Relaxed structures from a DFT study of a free-standing 1.7 nm thick (001) film of TiSi2 (Fddd); with a the shortest axis and c the longest, 8 atomic layers, with 5.1 H atoms/nm² adsorbed in an ordered layer on the top face

They can include metastable forms, forms that only their symmetry keeps from distorting, and reference structures, such as a clean host or a free molecule. Many lattices were held, and may come from another functional.

A film (1 H, 16 Si and 8 Ti atoms), relaxed in PBEsol:
25
Lattice="4.7607 0 0 -2.3597 4.1347 0 0 0 29.9" pbc="T T F"
Si 3.663 0.712 7.52
Ti 1.203 2.069 7.504
Si -1.254 3.424 7.522
Ti 2.383 0.005 9.613
Si -0.009 1.401 9.644
Si 2.413 2.742 9.644
Ti 4.756 0.005 11.766
Si 2.356 1.385 11.771
Si 0.038 2.76 11.772
Si 1.205 0.689 13.886
Ti 3.574 2.079 13.884
Si 1.181 3.468 13.886
Si 3.58 0.692 16.006
Ti 1.186 2.08 16.007
Si -1.204 3.469 16.004
Ti 2.362 0.023 18.121
Si -0.042 1.403 18.125
Si 2.41 2.77 18.123
Si 2.321 1.423 20.248
Si 0.025 2.786 20.245
Ti 0.006 0.031 20.297
H -0.342 0.618 21.942
Ti -1.202 2.117 22.35
Si 1.445 0.577 22.51
Si 1.171 3.205 22.476

A film (1 H, 16 Si and 8 Ti atoms), relaxed in PBEsol:
25
Lattice="4.7607 0 0 -2.3597 4.1347 0 0 0 29.9" pbc="T T F"
Si 3.674 0.721 7.524
Ti 1.203 2.069 7.504
Si -1.267 3.415 7.525
Ti 2.381 0.004 9.603
Si -0.008 1.402 9.647
Si 2.409 2.741 9.648
Ti -0.003 0.005 11.768
Si 2.353 1.383 11.768
Si 0.042 2.761 11.769
Si 1.208 0.684 13.89
Ti 3.575 2.075 13.877
Si 1.181 3.467 13.89
Si 3.589 0.687 16.006
Ti 1.193 2.076 16.007
Si -1.202 3.465 16.006
Ti 2.371 0.01 18.128
Si -0.03 1.396 18.129
Si 2.414 2.76 18.129
Ti 4.75 0.01 20.287
Si 2.386 1.403 20.253
Si -0.006 2.753 20.255
Si 1.303 0.753 22.363
Si 1.074 3.406 22.366
Ti 3.567 2.077 22.461
H -1.155 2.13 24.209

A film (1 H, 16 Si and 8 Ti atoms), relaxed in PBEsol:
25
Lattice="4.7607 0 0 -2.3597 4.1347 0 0 0 29.9" pbc="T T F"
Si 3.692 0.734 7.5
Ti 1.228 2.084 7.484
Si -1.239 3.436 7.499
Ti 2.411 0.015 9.585
Si 0.02 1.412 9.623
Si 2.439 2.753 9.623
Ti 0.04 0.015 11.743
Si 2.398 1.394 11.747
Si 0.083 2.772 11.747
Si 1.258 0.689 13.861
Ti -1.135 2.079 13.859
Si 1.233 3.469 13.865
Si 3.653 0.688 15.984
Ti 1.259 2.078 15.98
Si -1.134 3.468 15.981
Ti 2.438 0.002 18.104
Si 0.045 1.387 18.101
Si 2.486 2.751 18.101
Si 2.45 1.399 20.225
Si 0.11 2.739 20.234
Ti 0.086 0.003 20.252
Si 1.152 3.563 22.32
Si 1.284 0.684 22.416
Ti -1.152 2.115 22.369
H -1.385 3.649 23.569

A film (1 H, 16 Si and 8 Ti atoms), relaxed in PBEsol:
25
Lattice="4.7607 0 0 -2.3597 4.1347 0 0 0 29.9" pbc="T T F"
Si 3.67 0.723 7.519
Ti 1.205 2.078 7.504
Si -1.259 3.429 7.521
Ti 2.383 0.019 9.607
Si -0.006 1.415 9.643
Si 2.412 2.755 9.644
Ti 0.014 0.022 11.763
Si 2.372 1.401 11.767
Si 0.055 2.778 11.767
Si 1.221 0.717 13.884
Ti -1.171 2.107 13.876
Si 1.196 3.497 13.883
Si 3.62 0.722 16
Ti 1.221 2.113 16.001
Si -1.171 3.504 16
Ti 2.395 0.064 18.118
Si -0.009 1.453 18.116
Si 2.43 2.819 18.129
Si 2.371 1.458 20.244
Si 0.006 2.813 20.24
Ti -0.011 0.08 20.277
Si 1.159 3.392 22.315
Si 1.188 0.796 22.437
Ti 3.574 2.063 22.386
H 0.002 1.091 23.6

A film (1 H, 16 Si and 8 Ti atoms), relaxed in r2SCAN:
25
Lattice="4.7607 0 0 -2.3597 4.1347 0 0 0 29.9" pbc="T T F"
Si 3.694 0.76 7.491
Ti 1.216 2.109 7.476
Si -1.262 3.457 7.492
Ti 2.394 0.044 9.58
Si -0.006 1.445 9.622
Si 2.435 2.777 9.623
Ti 0.014 0.045 11.75
Si 2.362 1.428 11.752
Si 0.068 2.796 11.752
Si 1.235 0.721 13.878
Ti -1.167 2.116 13.869
Si 1.189 3.511 13.876
Si 3.617 0.72 16
Ti 1.209 2.117 16.004
Si -1.194 3.513 16.001
Ti 2.388 0.049 18.127
Si -0.028 1.442 18.124
Si 2.433 2.796 18.144
Ti -0.022 0.061 20.301
Si 2.35 1.439 20.267
Si -0.002 2.787 20.251
Si 1.151 3.325 22.317
Ti 3.572 2.025 22.411
Si 1.182 0.759 22.489
H 0.037 1.068 23.646

A film (1 H, 16 Si and 8 Ti atoms), relaxed in PBEsol:
25
Lattice="4.7607 0 0 -2.3597 4.1347 0 0 0 29.9" pbc="T T F"
Si 3.673 0.72 7.515
Ti 1.203 2.07 7.501
Si -1.264 3.418 7.515
Ti 2.381 0.007 9.597
Si -0.007 1.403 9.639
Si 2.41 2.745 9.639
Ti 0.001 0.007 11.759
Si 2.358 1.386 11.76
Si 0.045 2.765 11.76
Si 1.213 0.689 13.878
Ti -1.18 2.078 13.87
Si 1.187 3.468 13.879
Si 3.6 0.691 15.994
Ti 1.203 2.077 15.997
Si -1.193 3.467 15.994
Ti 2.385 0.002 18.103
Si -0.013 1.381 18.119
Si 2.42 2.76 18.129
Si 2.367 1.383 20.218
Si 0.011 2.748 20.22
Ti 4.751 0.006 20.32
Ti 3.539 2.043 22.31
Si 1.043 3.379 22.308
Si 1.245 0.737 22.509
H 0.641 0.502 23.926

A film (1 H, 16 Si and 8 Ti atoms), relaxed in r2SCAN:
25
Lattice="4.7607 0 0 -2.3597 4.1347 0 0 0 29.9" pbc="T T F"
Si 3.688 0.733 7.482
Ti 1.202 2.074 7.468
Si -1.282 3.417 7.482
Ti 2.382 0.008 9.563
Si -0.017 1.408 9.614
Si 2.421 2.742 9.613
Ti 0.001 0.007 11.739
Si 2.347 1.39 11.738
Si 0.056 2.761 11.739
Si 1.225 0.679 13.864
Ti -1.179 2.074 13.856
Si 1.178 3.469 13.866
Si 3.609 0.681 15.988
Ti 1.199 2.072 15.995
Si -1.207 3.465 15.987
Si -0.03 1.379 18.128
Si 2.425 2.752 18.141
Ti 0.02 4.13 18.1
Si 2.351 1.375 20.215
Si 0.014 2.744 20.224
Ti 4.743 0.002 20.364
Ti 3.511 2.045 22.29
Si 0.968 3.361 22.335
Si 1.276 0.77 22.626
H 0.756 0.531 24.043
